Relaxed structures from a DFT study of N on O's site next to P on Si's site in HfSiO4 (I41/amd)

They can include metastable forms, forms that only their symmetry keeps from distorting, and reference structures, such as a clean host or a free molecule. Many lattices were held, and may come from another functional. Learned potentials proposed many of the starting structures, and made any amorphous part.

A supercell with the defect (16 Hf, 1 N, 63 O, 1 P and 15 Si atoms, charge -2), relaxed in r2SCAN:
96
Lattice="-6.5812 -6.5812 -5.9708 -6.5812 6.5812 5.9708 -6.5812 6.5812 -5.9708" pbc="T T T"
O -13.158 0.419 -10.764
Si -13.162 1.646 -9.708
O -14.37 1.646 -8.614
O -11.93 1.646 -8.637
Hf -9.776 1.646 -8.246
O -9.886 -2.815 -7.812
O -9.865 -0.412 -7.778
O -16.442 3.724 -7.771
O -9.865 3.704 -7.778
O -13.171 3.716 -7.148
Si -9.885 -1.642 -6.711
Hf -13.121 1.646 -6.732
Si -16.467 4.945 -6.709
Si -9.885 4.933 -6.711
O -11.068 1.646 -6.317
O -8.653 1.645 -6.307
O -11.104 -1.652 -5.638
O -8.679 -1.659 -5.625
O -17.68 4.94 -5.638
O -15.254 4.93 -5.64
O -11.104 4.944 -5.638
O -8.679 4.951 -5.626
Hf -6.595 -1.663 -5.233
Si -9.869 1.646 -5.229
Hf -13.191 4.959 -5.235
Hf -6.594 4.954 -5.233
O -6.577 -3.709 -4.793
O -13.107 0.424 -4.84
O -6.595 0.42 -4.804
O -13.107 2.867 -4.84
O -6.595 2.871 -4.804
O -13.327 6.969 -4.813
O -9.874 0.421 -4.162
O -9.874 2.871 -4.162
O -16.435 7.011 -4.15
O -9.993 7.051 -4.092
Si -13.116 1.646 -3.77
Si -12.937 8.227 -3.787
Hf -9.89 -1.663 -3.736
Si -6.575 1.646 -3.737
Hf -16.459 4.921 -3.719
Hf -9.89 4.955 -3.736
O -7.818 -1.669 -3.324
O -5.381 -1.651 -3.322
O -14.386 4.905 -3.314
O -5.381 4.942 -3.321
O -11.96 4.974 -3.312
O -7.818 4.96 -3.324
O -14.343 1.646 -2.745
O -11.91 1.646 -2.694
O -7.819 1.646 -2.69
O -5.371 1.646 -2.674
O -14.279 8.227 -2.681
O -11.947 8.227 -2.423
Si -6.599 -1.656 -2.253
Si -6.599 4.947 -2.253
Hf -9.887 1.646 -2.225
Si -13.177 4.942 -2.238
Hf -3.224 1.646 -2.054
Hf -9.841 8.227 -2.129
O -3.305 -0.474 -1.842
O -9.888 -0.441 -1.835
O -9.888 3.732 -1.835
O -9.86 6.148 -1.801
O -6.625 -0.444 -1.185
O -13.142 3.732 -1.167
O -6.626 3.736 -1.185
O -6.59 6.157 -1.178
O -13.199 6.137 -1.142
O -13.198 10.316 -1.142
Hf -13.262 1.646 -0.776
Hf -6.592 1.646 -0.797
Si -9.886 4.928 -0.739
Hf -13.16 8.227 -0.731
O -1.988 1.644 -0.451
O -8.684 1.646 -0.366
N -4.53 1.647 -0.363
O -11.087 1.646 -0.326
O -8.625 8.227 -0.288
O -11.053 8.226 -0.242
O -11.099 4.933 0.332
O -8.674 4.943 0.33
Si -9.871 1.646 0.737
Hf -6.61 4.914 0.735
Si -9.833 8.227 0.821
P -4.296 1.646 1.183
O -6.746 2.904 1.158
O -9.853 2.862 1.82
O -9.839 6.985 1.84
O -9.839 9.469 1.84
O -3.413 2.823 1.88
Hf -9.878 4.951 2.252
O -5.379 4.899 2.658
O -7.805 4.968 2.657
Si -6.595 4.931 3.733
O -6.559 6.141 4.803

A supercell with the defect (16 Hf, 1 N, 63 O, 1 P and 15 Si atoms, charge -2), relaxed in HSE06:
96
Lattice="-6.5812 -6.5812 -5.9708 -6.5812 6.5812 5.9708 -6.5812 6.5812 -5.9708" pbc="T T T"
O -13.161 0.421 -10.766
Si -13.165 1.645 -9.709
O -14.37 1.645 -8.612
O -11.936 1.645 -8.635
Hf -9.777 1.646 -8.248
O -9.884 -2.812 -7.814
O -9.864 -0.415 -7.78
O -16.441 3.727 -7.772
O -9.865 3.707 -7.78
O -13.171 3.718 -7.147
Si -9.884 -1.641 -6.711
Hf -13.122 1.646 -6.733
Si -16.465 4.945 -6.709
Si -9.884 4.932 -6.71
O -11.067 1.646 -6.319
O -8.656 1.646 -6.311
O -11.1 -1.651 -5.636
O -8.681 -1.66 -5.623
O -17.677 4.943 -5.637
O -15.255 4.933 -5.639
O -11.101 4.941 -5.636
O -8.682 4.951 -5.622
Hf -6.593 -1.664 -5.233
Si -9.87 1.646 -5.23
Hf -13.191 4.961 -5.236
Hf -6.593 4.955 -5.233
O -6.579 -3.711 -4.795
O -13.108 0.427 -4.844
O -6.594 0.422 -4.807
O -13.109 2.865 -4.844
O -6.593 2.868 -4.807
O -13.319 6.97 -4.815
O -9.874 0.424 -4.162
O -9.874 2.868 -4.162
O -16.435 7.015 -4.148
O -10.002 7.053 -4.086
Si -13.115 1.646 -3.773
Si -12.938 8.227 -3.788
Hf -9.891 -1.662 -3.736
Si -6.577 1.645 -3.738
Hf -16.458 4.92 -3.719
Hf -9.891 4.953 -3.736
O -7.815 -1.668 -3.326
O -5.384 -1.651 -3.324
O -14.383 4.908 -3.316
O -5.384 4.944 -3.325
O -11.962 4.971 -3.314
O -7.815 4.96 -3.326
O -14.338 1.646 -2.746
O -11.91 1.646 -2.696
O -7.817 1.645 -2.689
O -5.378 1.645 -2.668
O -14.278 8.228 -2.679
O -11.951 8.226 -2.422
Si -6.599 -1.656 -2.254
Si -6.599 4.948 -2.254
Hf -9.887 1.646 -2.224
Si -13.176 4.942 -2.238
Hf -9.844 8.227 -2.126
Hf -3.222 1.646 -2.043
O -3.303 -0.477 -1.842
O -9.887 -0.444 -1.838
O -9.887 3.735 -1.838
O -9.86 6.145 -1.802
O -6.624 -0.448 -1.183
O -13.143 3.735 -1.165
O -6.622 3.74 -1.183
O -6.59 6.155 -1.176
O -13.196 6.134 -1.14
O -13.196 10.321 -1.139
Hf -13.263 1.646 -0.78
Hf -6.587 1.646 -0.797
Si -9.884 4.927 -0.738
Hf -13.161 8.227 -0.734
O -1.983 1.648 -0.462
O -8.684 1.646 -0.367
N -4.528 1.646 -0.359
O -11.08 1.646 -0.331
O -8.63 8.227 -0.29
O -11.051 8.227 -0.247
O -11.096 4.929 0.334
O -8.674 4.94 0.332
Si -9.869 1.646 0.737
Hf -6.609 4.912 0.734
Si -9.835 8.227 0.821
P -4.301 1.646 1.19
O -6.738 2.903 1.156
O -9.854 2.859 1.823
O -9.842 6.985 1.839
O -9.841 9.47 1.838
O -3.421 2.819 1.886
Hf -9.877 4.954 2.252
O -5.38 4.902 2.657
O -7.802 4.966 2.655
Si -6.595 4.931 3.733
O -6.563 6.139 4.805

A supercell with the defect (16 Hf, 1 N, 63 O, 1 P and 15 Si atoms, charge -2), relaxed in PBEsol:
96
Lattice="-6.5812 -6.5812 -5.9708 -6.5812 6.5812 5.9708 -6.5812 6.5812 -5.9708" pbc="T T T"
O -13.16 0.417 -10.774
Si -13.16 1.646 -9.708
O -14.37 1.646 -8.603
O -11.925 1.646 -8.629
Hf -9.778 1.646 -8.246
O -9.885 -2.819 -7.823
O -9.865 -0.411 -7.788
O -16.441 3.722 -7.782
O -9.866 3.703 -7.788
O -13.17 3.714 -7.138
Si -9.884 -1.643 -6.712
Hf -13.123 1.646 -6.731
Si -16.466 4.945 -6.71
Si -9.884 4.934 -6.711
O -11.07 1.646 -6.329
O -8.651 1.646 -6.315
O -11.105 -1.656 -5.629
O -8.675 -1.658 -5.617
O -17.682 4.941 -5.629
O -15.252 4.928 -5.631
O -11.105 4.946 -5.629
O -8.676 4.949 -5.617
Hf -6.594 -1.662 -5.232
Si -9.87 1.646 -5.228
Hf -13.189 4.959 -5.235
Hf -6.594 4.954 -5.232
O -6.578 -3.707 -4.803
O -13.108 0.422 -4.848
O -6.593 0.418 -4.811
O -13.108 2.87 -4.848
O -6.593 2.874 -4.811
O -13.331 6.97 -4.823
O -9.877 0.418 -4.153
O -9.877 2.873 -4.152
O -16.435 7.009 -4.142
O -9.983 7.049 -4.086
Si -13.117 1.646 -3.769
Si -12.942 8.227 -3.786
Hf -9.89 -1.666 -3.736
Si -6.574 1.646 -3.735
Hf -16.459 4.924 -3.72
Hf -9.89 4.957 -3.736
O -7.819 -1.668 -3.333
O -5.379 -1.652 -3.331
O -14.389 4.907 -3.323
O -5.379 4.945 -3.331
O -11.958 4.977 -3.322
O -7.819 4.961 -3.333
O -14.349 1.646 -2.735
O -11.912 1.646 -2.681
O -7.821 1.646 -2.681
O -5.366 1.646 -2.662
O -14.282 8.227 -2.673
O -11.945 8.226 -2.42
Si -6.598 -1.655 -2.253
Si -6.598 4.947 -2.253
Hf -9.889 1.646 -2.226
Si -13.177 4.944 -2.237
Hf -3.226 1.646 -2.063
Hf -9.841 8.227 -2.135
O -3.305 -0.47 -1.851
O -9.888 -0.439 -1.846
O -9.888 3.731 -1.846
O -9.86 6.151 -1.811
O -6.625 -0.442 -1.175
O -13.142 3.73 -1.158
O -6.625 3.733 -1.175
O -6.589 6.158 -1.166
O -13.198 6.141 -1.131
O -13.198 10.313 -1.131
Hf -13.271 1.646 -0.773
Hf -6.594 1.646 -0.794
Si -9.885 4.928 -0.739
Hf -13.16 8.227 -0.727
O -8.683 1.646 -0.375
N -4.53 1.646 -0.373
O -2 1.647 -0.449
O -11.093 1.646 -0.336
O -11.057 8.227 -0.254
O -8.624 8.227 -0.297
O -11.101 4.931 0.342
O -8.67 4.944 0.34
Si -9.875 1.646 0.736
Hf -6.608 4.914 0.735
Si -9.834 8.227 0.819
O -6.75 2.903 1.147
P -4.299 1.646 1.182
O -9.855 2.864 1.829
O -9.842 6.983 1.85
O -9.842 9.471 1.85
O -3.401 2.823 1.885
Hf -9.878 4.949 2.251
O -5.377 4.895 2.649
O -7.807 4.966 2.648
Si -6.595 4.93 3.734
O -6.561 6.143 4.813

A supercell with the defect (16 Hf, 1 N, 63 O, 1 P and 15 Si atoms, charge -2), relaxed in RPBE:
96
Lattice="-6.5812 -6.5812 -5.9708 -6.5812 6.5812 5.9708 -6.5812 6.5812 -5.9708" pbc="T T T"
O -13.161 0.414 -10.763
Si -13.158 1.646 -9.707
O -14.372 1.645 -8.614
O -11.919 1.646 -8.639
Hf -9.772 1.646 -8.248
O -9.889 -2.822 -7.814
O -9.864 -0.407 -7.778
O -16.441 3.718 -7.775
O -9.865 3.699 -7.778
O -13.17 3.71 -7.148
Si -9.884 -1.642 -6.712
Hf -13.121 1.646 -6.731
Si -16.467 4.944 -6.711
Si -9.885 4.933 -6.712
O -11.073 1.646 -6.318
O -8.647 1.646 -6.305
O -11.109 -1.654 -5.64
O -8.672 -1.662 -5.628
O -17.686 4.938 -5.639
O -15.248 4.926 -5.643
O -11.11 4.944 -5.64
O -8.673 4.953 -5.628
Hf -6.594 -1.662 -5.233
Si -9.87 1.646 -5.228
Hf -13.19 4.958 -5.235
Hf -6.595 4.954 -5.233
O -6.579 -3.703 -4.792
O -13.108 0.418 -4.835
O -6.594 0.414 -4.801
O -13.108 2.873 -4.835
O -6.594 2.878 -4.801
O -13.337 6.967 -4.811
O -9.876 0.414 -4.163
O -9.876 2.877 -4.162
O -16.435 7.005 -4.153
O -9.968 7.047 -4.107
Si -13.12 1.646 -3.766
Si -12.938 8.227 -3.787
Hf -9.889 -1.667 -3.738
Si -6.574 1.646 -3.735
Hf -16.46 4.923 -3.721
Hf -9.889 4.958 -3.738
O -7.823 -1.668 -3.323
O -5.375 -1.652 -3.321
O -14.392 4.901 -3.312
O -5.375 4.945 -3.321
O -11.954 4.982 -3.313
O -7.823 4.961 -3.323
O -14.356 1.646 -2.74
O -11.91 1.646 -2.689
O -7.824 1.646 -2.691
O -5.36 1.646 -2.676
O -14.283 8.227 -2.682
O -11.941 8.226 -2.427
Si -6.598 -1.656 -2.253
Si -6.598 4.948 -2.252
Hf -9.891 1.646 -2.225
Si -13.176 4.943 -2.237
Hf -3.227 1.646 -2.057
Hf -9.837 8.227 -2.137
O -3.309 -0.467 -1.842
O -9.891 -0.436 -1.836
O -9.89 3.728 -1.836
O -9.86 6.155 -1.804
O -6.625 -0.438 -1.184
O -13.137 3.726 -1.168
O -6.625 3.73 -1.185
O -6.589 6.162 -1.176
O -13.201 6.144 -1.142
O -13.202 10.31 -1.141
Hf -13.276 1.646 -0.77
Hf -6.594 1.646 -0.795
Si -9.885 4.929 -0.74
Hf -13.159 8.227 -0.727
O -8.684 1.646 -0.367
N -4.536 1.647 -0.374
O -2.005 1.647 -0.426
O -11.103 1.646 -0.325
O -8.62 8.227 -0.287
O -11.062 8.228 -0.243
O -11.104 4.934 0.332
O -8.667 4.946 0.328
Si -9.878 1.646 0.735
Hf -6.608 4.914 0.736
Si -9.835 8.227 0.819
P -4.298 1.646 1.178
O -6.756 2.906 1.16
O -9.854 2.868 1.818
O -9.841 6.981 1.841
O -9.841 9.474 1.841
O -3.386 2.826 1.865
Hf -9.879 4.95 2.251
O -5.373 4.89 2.658
O -7.811 4.972 2.658
Si -6.595 4.93 3.734
O -6.556 6.147 4.803

A supercell with the defect (30 Hf, 1 N, 119 O, 1 P and 29 Si atoms, charge -2), relaxed in r2SCAN:
180
Lattice="9.8718 3.2906 8.9562 3.2906 -9.8718 -8.9562 -3.2906 9.8718 -8.9562" pbc="T T T"
O 0 0.417 -16.735
Si -0.03 1.646 -15.686
O 1.208 -1.654 -15.257
O 1.195 1.649 -14.602
Hf 3.28 1.645 -14.194
O 3.269 -0.431 -13.765
O -0.014 3.719 -13.105
Si 3.287 -1.648 -12.691
Hf 0.006 1.642 -12.698
O 2.09 -4.924 -12.29
O 2.068 1.634 -12.288
O 4.492 1.63 -12.285
O 2.071 -1.653 -11.615
O 4.497 -1.636 -11.608
Si 3.291 -4.925 -11.209
Si 3.281 1.631 -11.207
Hf 0 4.937 -11.197
O -0.004 0.422 -10.784
O 6.574 0.417 -10.754
O 6.585 2.818 -10.809
O -0.003 2.852 -10.782
O 3.315 -6.126 -10.125
O 3.29 -3.711 -10.126
O 3.282 0.419 -10.129
O 3.252 2.843 -10.14
Hf 3.283 4.935 -9.758
Hf 3.183 -8.224 -9.741
Hf 3.288 -1.645 -9.699
Si -0.009 1.635 -9.707
Si 6.572 1.652 -9.695
O 1.213 -1.65 -9.285
O 5.362 -1.645 -9.281
O -1.229 4.946 -9.276
O 1.178 4.94 -9.344
N 5.344 4.938 -9.326
O 5.372 -4.924 -8.611
O 1.2 1.607 -8.629
O 5.353 1.66 -8.619
O 7.779 1.655 -8.606
O -1.225 8.217 -8.628
Hf 3.285 -4.955 -8.22
Si 6.577 -1.634 -8.206
Hf 3.269 1.67 -8.216
Si 0.012 4.941 -8.225
O 3.291 -6.998 -7.782
O 3.284 -2.868 -7.798
O 3.294 -0.436 -7.798
O 3.115 3.679 -7.804
P 5.57 4.936 -7.78
O 3.114 6.195 -7.802
O 0.019 3.721 -7.156
O 6.588 -2.85 -7.131
O 6.568 -0.418 -7.129
O 6.454 3.762 -7.074
O 6.455 6.11 -7.074
O 0.025 6.156 -7.146
Si 3.509 4.937 -6.778
Hf 6.584 -4.934 -6.715
Si 3.291 -1.651 -6.723
Hf 0.006 1.642 -6.728
Hf 6.567 1.673 -6.713
Hf -0.005 8.229 -6.72
O 2.064 -4.948 -6.301
O 4.499 -4.931 -6.301
O 2.074 1.604 -6.301
O 4.498 1.674 -6.297
O 8.645 1.653 -6.295
O 4.49 8.201 -6.292
O 2.059 8.272 -6.289
O 2.171 4.939 -5.667
O 2.075 -1.654 -5.646
O 4.507 -1.656 -5.647
O 8.67 -1.621 -5.643
O 8.647 4.935 -5.624
O 4.499 4.942 -5.413
Hf 0.1 4.937 -5.264
Si 3.282 -4.939 -5.228
Hf 6.592 -1.64 -5.229
Si 3.283 1.644 -5.218
Si 9.866 1.641 -5.224
Si 3.275 8.235 -5.215
Hf 6.595 4.936 -5.125
O 0.056 2.861 -4.855
O 6.573 -6.15 -4.829
O 6.582 -3.719 -4.829
O 0.027 0.424 -4.844
O 6.565 0.437 -4.81
O 6.602 2.857 -4.778
O 0.017 7.016 -4.82
O 6.605 7.015 -4.779
O 3.275 -3.722 -4.154
O 9.875 -3.693 -4.173
O 3.309 0.416 -4.158
O 9.867 0.433 -4.141
O 3.279 2.841 -4.123
O 9.868 2.858 -4.148
O 3.265 7.037 -4.118
O 3.297 9.452 -4.138
Si 0.039 1.648 -3.773
Si 6.593 -4.934 -3.746
Hf 9.896 -1.667 -3.735
Hf 3.29 -1.644 -3.74
Si 6.577 1.636 -3.715
Hf 3.285 4.937 -3.723
Si 6.581 8.237 -3.716
O 1.213 -1.657 -3.326
O 5.367 -1.636 -3.334
O 7.794 -1.628 -3.33
O 1.215 4.947 -3.333
O 7.812 4.934 -3.273
O 5.384 4.94 -3.227
O 5.347 -4.934 -2.705
O 7.792 -4.938 -2.68
O 1.245 1.634 -2.697
O 5.366 1.647 -2.637
O 7.795 1.634 -2.644
O 5.366 8.223 -2.642
O 7.793 8.24 -2.639
Si 6.58 -1.634 -2.253
Hf 3.27 1.649 -2.222
Hf 9.869 1.633 -2.239
Si 6.605 4.936 -2.182
Hf 3.286 8.233 -2.237
Hf 9.934 -4.934 -2.065
O 9.879 -2.817 -1.856
O 3.284 -2.854 -1.831
O 3.286 -0.435 -1.836
O 9.872 -0.416 -1.8
O 3.29 3.724 -1.804
O 3.284 6.163 -1.802
O 6.546 -2.845 -1.185
O 6.58 -0.425 -1.17
O 6.567 10.296 -1.166
O 6.611 3.717 -1.119
O 6.61 6.156 -1.119
Si 3.276 -1.64 -0.752
Si 9.865 -1.653 -0.741
Hf 6.577 1.637 -0.73
Si 3.293 4.942 -0.736
Hf 6.58 8.233 -0.727
O 11.172 -4.937 -0.457
O 2.087 1.641 -0.343
O 4.516 1.64 -0.313
O 8.656 1.64 -0.329
O 4.504 8.232 -0.321
O 8.646 -1.662 0.337
O 11.074 -1.655 0.346
O 4.484 -1.61 0.329
O 4.511 4.94 0.34
O 8.655 4.935 0.335
Hf 6.556 -1.672 0.737
Si 3.277 1.645 0.74
Si 9.869 1.63 0.747
Hf 6.569 11.538 0.74
Hf 6.586 4.938 0.785
O 6.586 0.426 1.161
O 6.582 2.856 1.179
O 6.584 7.022 1.178
O 6.58 9.452 1.162
O 3.273 0.436 1.83
O 9.864 0.414 1.823
O 9.863 2.844 1.82
O 3.289 2.861 1.821
Hf 9.857 -1.674 2.241
Si 6.576 1.633 2.245
Si 6.607 8.242 2.25
O 5.373 4.936 2.661
O 7.8 4.937 2.661
O 5.356 1.629 3.312
O 7.795 1.628 3.314
O 7.833 8.246 3.305
Hf 9.866 1.641 3.725
Si 6.587 4.937 3.76
O 9.862 -0.436 4.146
O 6.584 3.695 4.785
Hf 6.576 1.668 5.231
O 8.663 1.636 5.628
O 8.681 4.949 6.202
Si 9.871 1.639 6.711
O 9.884 2.841 7.789
